Relaxed crystal structures

TaRu3C (Pm-3m), relaxed in r2SCAN:
{"group": "Pm-3m", "cell": {"a": 4.026}, "sites": [["Ru", "3c", 0, 0.5, 0.5], ["Ta", "1a", 0, 0, 0], ["C", "1b", 0.5, 0.5, 0.5]]}

Nb4C3 (Pm-3m), relaxed in r2SCAN:
{"group": "Pm-3m", "cell": {"a": 4.448}, "sites": [["Nb", "1a", 0, 0, 0], ["Nb", "3c", 0, 0.5, 0.5], ["C", "3d", 0.5, 0, 0]]}

HfTa3C4 (Pm-3m), relaxed in r2SCAN:
{"group": "Pm-3m", "cell": {"a": 4.5}, "sites": [["Hf", "1a", 0, 0, 0], ["Ta", "3c", 0, 0.5, 0.5], ["C", "3d", 0.5, 0, 0], ["C", "1b", 0.5, 0.5, 0.5]]}

TiTa3C4 (Pm-3m), relaxed in r2SCAN:
{"group": "Pm-3m", "cell": {"a": 4.433}, "sites": [["Ti", "1a", 0, 0, 0], ["Ta", "3c", 0, 0.5, 0.5], ["C", "3d", 0.5, 0, 0], ["C", "1b", 0.5, 0.5, 0.5]]}

Ti3WC4 (Pm-3m), relaxed in r2SCAN:
{"group": "Pm-3m", "cell": {"a": 4.324}, "sites": [["W", "1a", 0, 0, 0], ["Ti", "3c", 0, 0.5, 0.5], ["C", "3d", 0.5, 0, 0], ["C", "1b", 0.5, 0.5, 0.5]]}

Ta3VC4 (Pm-3m), relaxed in r2SCAN:
{"group": "Pm-3m", "cell": {"a": 4.416}, "sites": [["V", "1a", 0, 0, 0], ["Ta", "3c", 0, 0.5, 0.5], ["C", "3d", 0.5, 0, 0], ["C", "1b", 0.5, 0.5, 0.5]]}

Ta3VC4 (Pm-3m), no spin, relaxed in r2SCAN:
{"group": "Pm-3m", "cell": {"a": 4.404}, "sites": [["V", "1a", 0, 0, 0], ["Ta", "3c", 0, 0.5, 0.5], ["C", "3d", 0.5, 0, 0], ["C", "1b", 0.5, 0.5, 0.5]]}

WC (Pm-3m), relaxed in r2SCAN:
{"group": "Pm-3m", "cell": {"a": 4.204}, "sites": [["W", "3c", 0, 0.5, 0.5], ["C", "3d", 0.5, 0, 0]]}

ScTa3C4 (Pm-3m), relaxed in r2SCAN:
{"group": "Pm-3m", "cell": {"a": 4.483}, "sites": [["Sc", "1a", 0, 0, 0], ["Ta", "3c", 0, 0.5, 0.5], ["C", "3d", 0.5, 0, 0], ["C", "1b", 0.5, 0.5, 0.5]]}

Ta3NbC4 (Pm-3m), relaxed in r2SCAN:
{"group": "Pm-3m", "cell": {"a": 4.467}, "sites": [["Nb", "1a", 0, 0, 0], ["Ta", "3c", 0, 0.5, 0.5], ["C", "3d", 0.5, 0, 0], ["C", "1b", 0.5, 0.5, 0.5]]}
